Relaxed structures from a DFT study of a vacancy of O at the 180° domain wall on (010) in polar orthorhombic (Pca21) Hf0.5Zr0.5O2

They can include metastable forms and reference structures, such as a clean host or a free molecule. Learned potentials proposed many of the starting structures, and made any amorphous part.

The defect with the wall at one place (Hf28O111Zr28, charge +2), relaxed in r2SCAN+rVV10:
167
Lattice="5.0629 5.2509 0 -5.0629 5.2509 0 0.001 0.0001 35.2089" pbc="T T T"
O -1.243 1.354 0.225
O -3.792 6.497 0.231
O 1.272 6.496 0.232
O -1.243 6.604 0.227
Hf 0.043 2.795 1.18
Zr -2.489 5.061 1.191
Zr 2.574 5.061 1.191
Hf 0.044 8.045 1.181
O -3.139 3.257 2.106
O 1.923 3.257 2.106
O -0.597 4.555 2.134
O -0.597 9.806 2.135
O -0.6 1.925 2.889
O -3.142 5.893 2.915
O 1.921 5.892 2.916
O -0.599 7.177 2.889
Hf 0.05 0.17 3.873
Hf 0.05 5.421 3.873
Zr -2.481 7.699 3.869
Zr 2.582 7.699 3.869
O -1.21 3.866 4.815
O -3.755 4.003 4.812
O 1.308 4.003 4.813
O -1.21 9.117 4.815
O 1.305 1.379 5.242
O -1.21 6.493 5.24
O 3.853 6.493 5.24
O 1.305 6.629 5.242
Hf 0.049 2.801 6.186
Zr -2.483 5.08 6.195
Zr 2.58 5.08 6.195
Hf 0.049 8.053 6.186
O -3.146 3.277 7.14
O 1.917 3.277 7.141
O -0.6 4.563 7.165
O -0.6 9.814 7.165
O -0.608 1.944 7.92
O -3.146 5.898 7.949
O 1.917 5.898 7.949
O -0.608 7.195 7.92
Hf 0.034 0.189 8.878
Hf 0.034 5.441 8.878
Zr -2.498 7.707 8.874
Zr 2.564 7.707 8.874
O 1.261 3.896 9.825
O -1.255 4.006 9.825
O 3.807 4.006 9.825
O 1.262 9.147 9.825
O 1.286 1.388 10.274
O -1.229 6.515 10.28
O 3.835 6.516 10.279
O 1.286 6.639 10.275
Hf -0.01 2.82 11.175
Zr -2.541 5.089 11.182
Zr 2.523 5.09 11.182
Hf -0.01 8.07 11.178
O -1.883 3.293 12.157
O 0.636 4.57 12.187
O -1.885 8.543 12.158
O 0.635 9.822 12.186
O 0.608 1.956 12.934
O 0.604 7.209 12.936
O -1.918 5.91 12.964
O 3.147 5.914 12.959
Hf -0.049 0.201 13.867
Hf -0.051 5.443 13.87
Zr -2.585 7.723 13.859
Zr 2.482 7.727 13.861
O 1.22 3.88 14.87
O -1.292 4.032 14.874
O 3.766 4.034 14.868
O 1.223 9.148 14.871
O 1.191 1.257 15.297
O -1.32 1.421 15.279
O 1.194 6.51 15.28
O -1.324 6.671 15.29
Hf -0.046 2.816 16.202
Zr -2.579 5.115 16.202
Zr 2.482 5.114 16.186
Hf -0.052 8.083 16.174
O -1.875 3.331 17.217
O 3.194 3.337 17.239
O 0.634 4.558 17.232
O 0.64 9.804 17.264
O 3.155 5.933 17.945
O 0.597 7.201 17.925
O 0.606 1.954 17.998
O -1.941 5.946 17.986
Zr 2.409 7.736 18.842
Hf -0.089 0.203 18.902
Hf -0.074 5.475 18.862
Zr -2.602 7.761 18.891
O 1.188 3.928 19.892
O -1.324 4.074 19.889
O 1.192 9.142 19.937
O 3.733 4.086 19.982
O -1.399 1.464 20.24
O 1.156 6.468 20.299
O -1.349 6.73 20.303
O 1.123 1.31 20.468
Hf -0.171 2.895 21.083
Zr -2.594 5.141 21.274
Zr 2.473 5.127 21.273
Hf -0.034 8.055 21.269
O -1.805 3.393 22.295
O 0.785 4.226 22.421
O -4.306 4.559 22.363
O -1.703 8.676 22.416
O -1.837 6.034 22.941
O 3.466 6.081 22.854
O 0.763 7.015 22.873
Hf 4.908 5.192 24.035
Hf -0.068 5.349 23.973
Zr 2.483 7.687 23.969
Zr -2.471 7.753 24.06
O -1.375 4.037 24.945
O 1.157 3.735 24.98
O -3.876 6.401 24.976
O 1.141 8.952 24.985
O 3.684 3.993 25.055
O 1.192 6.363 25.287
O 3.731 6.608 25.329
O -1.311 6.639 25.355
Hf -0.119 2.756 26.353
Zr -2.638 5.067 26.365
Zr 2.41 5.068 26.445
Hf -0.052 7.962 26.424
O -1.903 3.292 27.293
O 0.618 4.482 27.348
O -1.86 8.527 27.344
O 0.628 9.757 27.302
O 0.737 1.806 27.892
O -1.82 5.905 28
O 3.239 5.93 28.037
O 0.731 7.072 28.003
Hf -0.03 0.128 29.062
Hf -0.036 5.376 29.086
Zr -2.562 7.675 29.059
Zr 2.51 7.688 29.084
O 1.202 3.809 29.977
O -1.316 3.999 29.986
O 3.753 4.002 29.986
O 1.201 9.069 29.973
O -1.27 1.364 30.388
O -3.834 6.453 30.36
O 1.24 6.459 30.395
O -1.281 6.612 30.383
Hf -0.037 2.774 31.403
Zr -2.578 5.057 31.414
Zr 2.497 5.052 31.411
Hf -0.041 8.025 31.398
O -1.901 3.248 32.304
O 0.62 4.54 32.329
O -1.9 8.495 32.307
O 0.619 9.791 32.327
O 0.663 1.897 33.068
O -1.866 5.883 33.102
O 3.197 5.885 33.101
O 0.653 7.157 33.077
Hf 0.003 0.161 34.092
Hf 0.004 5.412 34.09
Zr -2.525 7.684 34.091
Zr 2.534 7.685 34.089
O -1.217 3.862 34.986
O -3.762 3.988 34.987
O 1.301 3.986 34.986
O -1.216 9.114 34.987

The defect with the wall at one place (Hf28O111Zr28, charge +2), relaxed in r2SCAN+rVV10:
167
Lattice="5.0629 5.2509 0 -5.0629 5.2509 0 0.001 0.0001 35.2089" pbc="T T T"
O -1.225 1.389 0.224
O -3.773 6.517 0.228
O 1.29 6.516 0.229
O -1.225 6.64 0.224
Hf 0.071 2.821 1.124
Zr -2.462 5.091 1.131
Zr 2.602 5.09 1.131
Hf 0.071 8.071 1.127
O -3.116 3.293 2.107
O 1.944 3.293 2.106
O -0.574 4.57 2.136
O -0.573 9.822 2.135
O -0.547 1.956 2.883
O -3.086 5.915 2.909
O 1.98 5.911 2.913
O -0.542 7.21 2.885
Hf 0.111 0.201 3.816
Hf 0.113 5.444 3.819
Zr -2.421 7.728 3.81
Zr 2.646 7.724 3.808
O -1.159 3.881 4.819
O -3.705 4.035 4.817
O 1.353 4.032 4.823
O -1.162 9.148 4.82
O -1.13 1.257 5.247
O -1.133 6.51 5.229
O -3.682 6.673 5.228
O 1.385 6.672 5.239
Zr -2.421 5.115 6.135
Hf 0.113 8.083 6.123
Hf 0.107 2.816 6.151
Zr 2.64 5.116 6.151
O -3.134 3.338 7.188
O 1.936 3.332 7.166
O -0.573 4.558 7.181
O -0.579 9.805 7.213
O -0.545 1.955 7.947
O -3.094 5.934 7.893
O 2.002 5.947 7.934
O -0.536 7.201 7.873
Zr -2.4 2.51 8.839
Hf 0.135 5.475 8.81
Zr -2.348 7.736 8.791
Hf 0.15 0.204 8.851
O -1.127 3.928 9.842
O 1.385 4.075 9.838
O -3.672 4.087 9.931
O -1.131 9.142 9.886
O -1.096 6.468 10.247
O -3.603 6.716 10.188
O 1.41 6.73 10.252
O -1.061 1.31 10.417
Hf 0.232 2.895 11.032
Zr -2.412 5.128 11.222
Zr 2.655 5.14 11.223
Hf 0.095 8.055 11.217
O 1.864 3.395 12.245
O 4.365 4.557 12.313
O -3.303 3.428 12.368
O -0.727 4.223 12.372
O -3.406 6.084 12.801
O -0.704 7.012 12.819
O 1.898 6.037 12.889
Hf 0.131 5.349 13.921
Zr -2.42 7.689 13.918
Hf -4.844 5.191 13.981
Zr 2.536 7.754 14.008
O -1.092 3.734 14.931
O 1.44 4.04 14.894
O 3.939 6.399 14.921
O -1.076 8.951 14.934
O -3.618 3.995 15.005
O -1.128 6.362 15.234
O -3.668 6.609 15.276
O 1.374 6.642 15.302
Hf 0.184 2.757 16.302
Zr 2.703 5.069 16.314
Zr -2.346 5.07 16.395
Hf 0.116 7.962 16.372
O 1.967 3.294 17.242
O -3.14 3.278 17.294
O -0.555 4.481 17.299
O -0.565 9.757 17.251
O -0.676 1.805 17.838
O 1.882 5.907 17.948
O -0.671 7.071 17.949
O -3.178 5.932 17.985
Hf 0.094 0.128 19.011
Hf 0.1 5.377 19.035
Zr -2.447 7.689 19.033
Zr 2.626 7.676 19.007
O -1.138 3.81 19.926
O -3.69 4.003 19.935
O 1.38 4 19.935
O -1.137 9.07 19.921
O -1.176 6.46 20.344
O 3.897 6.453 20.308
O -3.729 6.616 20.337
O 1.345 6.614 20.331
Hf 0.105 8.026 21.346
Hf 0.101 2.775 21.351
Zr -2.433 5.053 21.36
Zr 2.642 5.058 21.363
O -3.099 3.245 22.256
O 1.965 3.249 22.253
O -0.556 4.541 22.278
O -0.555 9.792 22.276
O -0.6 1.898 23.017
O -3.134 5.886 23.05
O -0.589 7.158 23.026
O 1.93 5.884 23.05
Hf 0.06 0.162 24.041
Hf 0.059 5.413 24.038
Zr -2.47 7.686 24.038
Zr 2.589 7.685 24.04
O 1.28 3.863 24.935
O -1.237 3.988 24.935
O 3.826 3.989 24.936
O 1.28 9.115 24.936
O 1.305 1.355 25.383
O -1.209 6.497 25.39
O 3.855 6.498 25.389
O 1.305 6.606 25.385
Hf 0.019 2.796 26.338
Zr -2.511 5.062 26.349
Zr 2.552 5.063 26.349
Hf 0.019 8.046 26.339
O -1.86 3.258 27.264
O 0.66 4.556 27.292
O -1.861 8.509 27.264
O 0.66 9.807 27.293
O 0.662 1.927 28.047
O 0.662 7.178 28.047
O -1.859 5.894 28.073
O 3.204 5.894 28.073
Hf 0.013 0.171 29.031
Hf 0.013 5.422 29.031
Zr -2.519 7.7 29.027
Zr 2.544 7.701 29.027
O 1.272 3.868 29.973
O -1.245 4.004 29.97
O 3.818 4.004 29.97
O 1.272 9.119 29.973
O -1.242 1.38 30.4
O -3.79 6.494 30.398
O 1.273 6.494 30.398
O -1.242 6.63 30.4
Hf 0.013 2.803 31.345
Hf 0.013 8.053 31.344
Zr -2.518 5.081 31.353
Zr 2.545 5.081 31.353
O -1.855 3.278 32.298
O 0.662 4.564 32.322
O -1.855 8.529 32.298
O 0.662 9.815 32.323
O 0.67 1.945 33.078
O -1.854 5.899 33.107
O 3.208 5.899 33.107
O 0.67 7.196 33.078
Hf 0.028 0.19 34.036
Hf 0.028 5.442 34.036
Zr -2.502 7.708 34.032
Zr 2.561 7.708 34.032
O -1.199 3.897 34.983
O -3.745 4.007 34.983
O 1.318 4.007 34.983
O -1.199 9.148 34.983

The defect with the wall at one place (Hf28O111Zr28, charge +2), relaxed in r2SCAN+rVV10:
167
Lattice="5.0629 5.2509 0 -5.0629 5.2509 0 0.001 0.0001 35.2089" pbc="T T T"
O -1.262 1.372 0.227
O -3.81 6.508 0.232
O 1.253 6.508 0.232
O -1.262 6.623 0.227
Hf 0.027 2.808 1.155
Zr -2.505 5.077 1.163
Zr 2.557 5.077 1.163
Hf 0.027 8.059 1.155
O -3.158 3.275 2.106
O 1.905 3.275 2.106
O -0.616 4.566 2.134
O -0.616 9.816 2.134
O -0.606 1.945 2.889
O -3.147 5.902 2.916
O 1.915 5.903 2.915
O -0.606 7.196 2.889
Hf 0.042 0.185 3.847
Hf 0.042 5.437 3.847
Zr -2.489 7.712 3.841
Zr 2.573 7.712 3.841
O -1.227 3.883 4.815
O -3.772 4.016 4.812
O 1.291 4.017 4.811
O -1.226 9.133 4.816
O 1.302 1.394 5.242
O -1.213 6.505 5.24
O 3.85 6.505 5.239
O 1.302 6.646 5.242
Hf 0.039 2.815 6.159
Zr -2.494 5.095 6.167
Zr 2.569 5.096 6.168
Hf 0.038 8.064 6.163
O -3.161 3.296 7.142
O 1.903 3.295 7.139
O -0.615 4.571 7.167
O -0.614 9.822 7.166
O -0.608 1.962 7.917
O -0.611 7.211 7.922
O -3.15 5.91 7.951
O 1.916 5.908 7.951
Zr -2.506 7.716 8.846
Zr 2.566 7.723 8.848
Hf 0.031 0.206 8.851
Hf 0.031 5.452 8.855
O 1.258 3.904 9.823
O -1.253 4.014 9.831
O 3.803 4.016 9.824
O 1.261 9.171 9.826
O -1.226 1.275 10.273
O 1.286 1.404 10.288
O -1.229 6.527 10.283
O 1.287 6.662 10.272
Zr 2.517 5.106 11.149
Hf -0.019 8.093 11.138
Hf -0.013 2.827 11.167
Zr -2.545 5.107 11.165
O -1.881 3.309 12.158
O 3.186 3.316 12.179
O 0.628 4.58 12.175
O 0.633 9.826 12.205
O 3.142 5.917 12.931
O 0.585 7.222 12.912
O 0.595 1.971 12.981
O -1.952 5.931 12.97
Hf -0.063 5.481 13.827
Zr 2.422 7.73 13.808
Hf -0.078 0.206 13.866
Zr -2.59 7.755 13.855
O 1.2 3.935 14.847
O -1.312 4.067 14.843
O 3.746 4.077 14.937
O 1.205 9.149 14.893
O -1.382 1.456 15.21
O 1.172 6.473 15.266
O -1.333 6.723 15.27
O 1.141 1.317 15.434
Hf -0.156 2.898 16.041
Zr -2.582 5.139 16.233
Zr 2.487 5.123 16.231
Hf -0.021 8.057 16.228
O -1.797 3.389 17.253
O -4.301 4.562 17.32
O 0.792 4.229 17.379
O -1.696 8.672 17.373
O 3.462 6.075 17.822
O 0.763 7.02 17.839
O -1.833 6.031 17.904
Hf -0.063 5.349 18.933
Zr 2.487 7.687 18.93
Hf 4.912 5.191 18.994
Zr -2.468 7.751 19.02
O 1.16 3.734 19.939
O -1.372 4.037 19.905
O -3.873 6.4 19.933
O 1.143 8.953 19.946
O 3.686 3.992 20.015
O 1.194 6.362 20.248
O -1.308 6.639 20.315
O 3.735 6.607 20.29
Hf -0.117 2.757 21.313
Zr -2.636 5.067 21.325
Zr 2.413 5.068 21.405
Hf -0.05 7.961 21.384
O -1.899 3.294 22.256
O 0.622 4.479 22.312
O -1.856 8.529 22.307
O 0.632 9.755 22.266
O 0.738 1.803 22.849
O -1.82 5.907 22.959
O 3.239 5.932 22.996
O 0.732 7.07 22.961
Hf -0.036 0.125 24.022
Hf -0.042 5.375 24.045
Zr -2.569 7.677 24.018
Zr 2.504 7.691 24.044
O 1.193 3.804 24.945
O 1.191 9.064 24.94
O -1.325 4.005 24.954
O 3.744 4.008 24.954
O -1.276 1.372 25.345
O -3.839 6.446 25.316
O -1.287 6.62 25.339
O 1.234 6.452 25.352
Hf -0.043 2.77 26.368
Zr -2.583 5.062 26.379
Zr 2.491 5.056 26.376
Hf -0.046 8.02 26.363
O -1.884 3.264 27.289
O 0.639 4.522 27.316
O -1.882 8.511 27.292
O 0.637 9.773 27.314
O 0.675 1.877 28.011
O -1.853 5.904 28.043
O 3.21 5.907 28.042
O 0.663 7.137 28.021
Hf -0.023 0.15 29.056
Hf -0.022 5.402 29.054
Zr -2.554 7.692 29.054
Zr 2.505 7.693 29.052
O 1.222 3.842 29.979
O -1.295 4.002 29.977
O 3.768 4.002 29.978
O 1.222 9.094 29.98
O -1.278 1.37 30.393
O -3.826 6.476 30.393
O 1.238 6.476 30.394
O -1.278 6.62 30.395
Hf -0.033 2.789 31.373
Zr -2.562 5.066 31.385
Zr 2.5 5.066 31.385
Hf -0.032 8.04 31.374
O -1.9 3.26 32.303
O 0.618 4.554 32.327
O -1.9 8.511 32.303
O 0.618 9.805 32.328
O 0.638 1.925 33.078
O -1.887 5.891 33.108
O 3.176 5.892 33.107
O 0.638 7.176 33.079
Hf -0.01 0.176 34.065
Hf -0.011 5.427 34.065
Zr -2.541 7.697 34.063
Zr 2.522 7.697 34.063
O -1.236 3.881 34.987
O -3.782 3.998 34.987
O 1.281 3.998 34.987
O -1.236 9.132 34.986

The defect with the wall at one place (Hf28O111Zr28, charge +2), relaxed in r2SCAN+rVV10:
167
Lattice="5.0629 5.2509 0 -5.0629 5.2509 0 0.001 0.0001 35.2089" pbc="T T T"
O -1.265 1.374 0.226
O -3.814 6.511 0.232
O 1.249 6.511 0.232
O -1.265 6.625 0.226
Hf 0.022 2.811 1.155
Zr -2.51 5.081 1.164
Zr 2.553 5.081 1.164
Hf 0.022 8.062 1.155
O 1.895 3.281 2.108
O -0.625 4.567 2.136
O 1.895 8.532 2.108
O -0.625 9.819 2.136
O -0.616 1.949 2.888
O -3.158 5.907 2.914
O 1.906 5.907 2.915
O -0.616 7.2 2.888
Hf 0.032 0.19 3.847
Hf 0.032 5.441 3.847
Zr -2.499 7.717 3.841
Zr 2.564 7.717 3.842
O -1.238 3.884 4.821
O -3.783 4.025 4.818
O 1.279 4.026 4.819
O -1.238 9.135 4.821
O 1.29 1.407 5.239
O -1.225 6.503 5.236
O 3.838 6.504 5.238
O 1.29 6.659 5.239
Hf 0.021 2.817 6.164
Zr -2.511 5.105 6.17
Zr 2.552 5.105 6.173
Hf 0.02 8.068 6.165
O 1.859 3.318 7.163
O -0.662 4.559 7.191
O 1.857 8.57 7.165
O -0.659 9.812 7.191
O -0.645 1.954 7.906
O -3.189 5.935 7.931
O 1.877 5.933 7.931
O -0.65 7.202 7.902
Zr -2.51 7.73 8.849
Zr 2.558 7.738 8.85
Hf 0.025 0.204 8.856
Hf 0.021 5.453 8.855
O -1.256 3.9 9.864
O -3.794 4.049 9.857
O 1.264 4.037 9.851
O -1.248 9.149 9.856
O -1.221 1.267 10.278
O 1.296 1.419 10.286
O -1.222 6.52 10.272
O 1.291 6.678 10.266
Hf 0.021 2.83 11.188
Zr -2.51 5.123 11.194
Zr 2.548 5.112 11.167
Hf 0.019 8.085 11.167
O -3.196 3.337 12.184
O 1.888 3.317 12.186
O -0.641 4.589 12.198
O 4.413 4.588 12.225
O 1.874 5.946 12.941
O -0.634 7.251 12.947
O -0.61 1.986 12.974
O -3.164 5.931 13.041
Zr 2.515 7.708 13.849
Hf 0.019 0.195 13.883
Hf 0.015 5.501 13.852
Zr -2.513 7.746 13.885
O -1.282 4.041 14.826
O 1.233 3.959 14.829
O 3.788 4.014 14.915
O 1.245 9.159 14.89
O -1.229 6.543 15.309
O 3.803 6.518 15.267
O 1.284 6.627 15.305
O 1.27 1.464 15.451
Hf -0.123 2.906 16.032
Zr -2.552 5.124 16.236
Zr 2.536 5.086 16.224
Hf 0.011 8.056 16.23
O -1.828 3.322 17.216
O 0.742 4.268 17.343
O -4.353 4.614 17.284
O -1.75 8.611 17.32
O -1.857 5.975 17.948
O 3.369 6 17.898
O 0.699 7.068 17.9
Hf -0.044 5.352 18.947
Zr 2.493 7.67 18.943
Hf 4.931 5.201 19.014
Zr -2.44 7.725 19.021
O 1.191 3.745 19.916
O -1.346 4.01 19.897
O 1.168 8.974 19.941
O 3.719 3.967 20.003
O -3.863 6.422 19.959
O 1.217 6.376 20.272
O -1.287 6.616 20.335
O 3.759 6.592 20.308
Hf -0.085 2.755 21.304
Zr -2.609 5.053 21.329
Zr 2.441 5.058 21.401
Hf -0.027 7.96 21.382
O -1.883 3.282 22.25
O 0.636 4.483 22.3
O -1.845 8.517 22.298
O 0.644 9.757 22.262
O 0.741 1.808 22.861
O -1.818 5.895 22.97
O 3.24 5.92 23.004
O 0.731 7.078 22.974
Hf -0.022 0.125 24.023
Hf -0.027 5.372 24.044
Zr -2.554 7.673 24.02
Zr 2.518 7.687 24.044
O 1.207 3.804 24.942
O 1.207 9.064 24.94
O -1.31 3.999 24.953
O 3.759 4.002 24.951
O -1.262 1.368 25.346
O -3.825 6.446 25.32
O -1.272 6.614 25.342
O 1.248 6.451 25.354
Hf -0.03 2.769 26.367
Zr -2.57 5.059 26.379
Zr 2.505 5.054 26.375
Hf -0.033 8.019 26.361
O -1.873 3.262 27.288
O 0.649 4.522 27.315
O -1.873 8.508 27.29
O 0.647 9.773 27.313
O 0.682 1.877 28.012
O -1.847 5.903 28.044
O 3.217 5.906 28.043
O 0.671 7.136 28.021
Hf -0.016 0.15 29.055
Hf -0.015 5.402 29.054
Zr -2.547 7.692 29.054
Zr 2.512 7.693 29.052
O 1.228 3.842 29.979
O -1.289 4.002 29.976
O 3.774 4.002 29.977
O 1.228 9.095 29.98
O -1.272 1.37 30.393
O -3.82 6.477 30.393
O 1.244 6.477 30.394
O -1.271 6.62 30.395
Hf -0.028 2.791 31.373
Zr -2.558 5.067 31.384
Zr 2.504 5.067 31.384
Hf -0.028 8.041 31.373
O -1.897 3.261 32.302
O 0.62 4.556 32.327
O -1.897 8.512 32.303
O 0.62 9.807 32.327
O 0.638 1.927 33.078
O -1.887 5.894 33.108
O 3.176 5.894 33.107
O 0.638 7.178 33.079
Hf -0.012 0.178 34.065
Hf -0.012 5.429 34.065
Zr -2.543 7.7 34.062
Zr 2.52 7.7 34.062
O -1.239 3.884 34.987
O -3.785 4.001 34.988
O 1.278 4.001 34.988
O -1.239 9.135 34.987

The defect with the wall at one place (Hf28O111Zr28, charge +2), relaxed in r2SCAN+rVV10:
167
Lattice="5.0629 5.2509 0 -5.0629 5.2509 0 0.001 0.0001 35.2089" pbc="T T T"
O -1.204 1.369 0.223
O -3.752 6.505 0.228
O 1.311 6.505 0.228
O -1.203 6.62 0.223
Hf 0.086 2.806 1.151
Zr -2.447 5.074 1.16
Zr 2.616 5.074 1.16
Hf 0.086 8.057 1.151
O -3.102 3.275 2.105
O 1.961 3.275 2.105
O -0.559 4.562 2.133
O -0.559 9.813 2.133
O -0.547 1.942 2.884
O -3.087 5.902 2.91
O 1.975 5.902 2.91
O -0.546 7.193 2.884
Hf 0.106 0.183 3.843
Hf 0.106 5.434 3.842
Zr -2.425 7.712 3.837
Zr 2.637 7.712 3.837
O -1.161 3.877 4.818
O -3.707 4.02 4.815
O 1.356 4.02 4.815
O -1.162 9.128 4.818
O -1.148 1.247 5.232
O -1.149 6.497 5.233
O -3.696 6.652 5.234
O 1.367 6.652 5.235
Hf 0.1 2.811 6.159
Zr -2.432 5.099 6.168
Zr 2.631 5.098 6.168
Hf 0.1 8.061 6.162
O -3.126 3.313 7.163
O 1.935 3.313 7.162
O -0.581 4.552 7.189
O -0.58 9.804 7.189
O -0.564 1.941 7.897
O -3.102 5.93 7.924
O 1.963 5.926 7.928
O -0.561 7.194 7.899
Zr -2.417 7.732 8.845
Zr 2.649 7.729 8.843
Hf 0.114 0.199 8.85
Hf 0.115 5.442 8.853
O -1.155 3.879 9.858
O -3.702 4.042 9.856
O 1.358 4.04 9.862
O -1.158 9.145 9.859
O -1.125 1.257 10.277
O -1.127 6.511 10.263
O -3.676 6.677 10.261
O 1.39 6.677 10.269
Hf 0.111 2.819 11.188
Zr -2.417 5.118 11.175
Zr 2.643 5.119 11.186
Hf 0.117 8.085 11.161
O -3.124 3.337 12.216
O 1.945 3.331 12.2
O -0.562 4.569 12.211
O -0.574 9.811 12.243
O -3.093 5.936 12.938
O -0.541 7.213 12.92
O -0.546 1.963 12.98
O 1.994 5.949 12.969
Hf 0.124 5.486 13.849
Zr -2.362 7.737 13.835
Hf 0.134 0.208 13.887
Zr -2.413 2.505 13.877
O -1.143 3.945 14.854
O -3.69 4.071 14.937
O 1.375 4.071 14.854
O -1.146 9.157 14.918
O -3.624 6.696 15.242
O -1.106 6.489 15.309
O 1.394 6.712 15.297
O -1.087 1.331 15.437
Hf 0.219 2.914 16.049
Zr -2.428 5.115 16.237
Hf 0.089 8.066 16.246
Zr 2.647 5.143 16.261
O 1.924 3.345 17.223
O -3.208 3.366 17.31
O -0.654 4.299 17.348
O 4.434 4.623 17.306
O -3.338 6.018 17.908
O -0.651 7.109 17.933
O 1.9 5.972 17.973
Hf -4.931 5.235 19.049
Hf 0.03 5.388 18.982
Zr -2.498 7.678 18.963
Zr 2.437 7.734 19.03
O 1.22 3.815 19.868
O -1.312 4.005 19.899
O -1.138 1.337 19.95
O 3.778 3.967 19.953
O 1.212 9.055 19.988
O -3.748 6.544 20.348
O -1.219 6.486 20.323
O 1.291 6.567 20.367
Hf 0 2.752 21.305
Zr 2.497 5.023 21.322
Zr -2.508 5.061 21.375
Hf -0.051 7.983 21.4
O -1.851 3.213 22.213
O 0.671 4.506 22.248
O -1.891 8.481 22.26
O 0.668 9.752 22.286
O 3.279 5.913 22.912
O 0.696 1.876 22.977
O -1.806 5.883 23.029
O 0.687 7.11 23.019
Hf 0.016 0.138 24.022
Zr 2.544 7.683 24.022
Hf 0.019 5.372 24.051
Zr -2.529 7.674 24.052
O 1.247 3.817 24.947
O -1.269 3.983 24.937
O 3.793 3.995 24.93
O 1.255 9.068 24.944
O -1.239 1.357 25.324
O -3.783 6.448 25.351
O 1.293 6.445 25.35
O -1.227 6.599 25.363
Hf 0.003 2.761 26.363
Zr -2.522 5.049 26.375
Zr 2.545 5.05 26.375
Hf 0.015 8.017 26.358
O -1.835 3.251 27.283
O 0.685 4.516 27.309
O -1.831 8.503 27.28
O 0.686 9.77 27.312
O 0.715 1.881 28.018
O 3.262 5.9 28.04
O 0.715 7.13 28.015
O -1.812 5.893 28.05
Zr -2.502 7.686 29.049
Hf 0.033 0.146 29.054
Hf 0.03 5.396 29.051
Zr 2.56 7.686 29.052
O 1.277 3.839 29.976
O -1.24 3.994 29.973
O 3.822 3.996 29.972
O 1.277 9.09 29.977
O -1.223 1.363 30.393
O -3.77 6.473 30.392
O 1.292 6.471 30.389
O -1.222 6.615 30.393
Hf 0.024 2.785 31.37
Zr -2.506 5.062 31.382
Zr 2.556 5.062 31.381
Hf 0.023 8.036 31.37
O -1.843 3.257 32.299
O 0.673 4.55 32.323
O -1.843 8.508 32.299
O 0.673 9.801 32.323
O 0.695 1.922 33.075
O -1.83 5.888 33.104
O 3.233 5.888 33.104
O 0.695 7.172 33.074
Hf 0.047 0.173 34.062
Hf 0.047 5.424 34.062
Zr -2.484 7.694 34.06
Zr 2.579 7.694 34.059
O -1.178 3.877 34.983
O -3.724 3.995 34.983
O 1.339 3.995 34.983
O -1.178 9.129 34.983
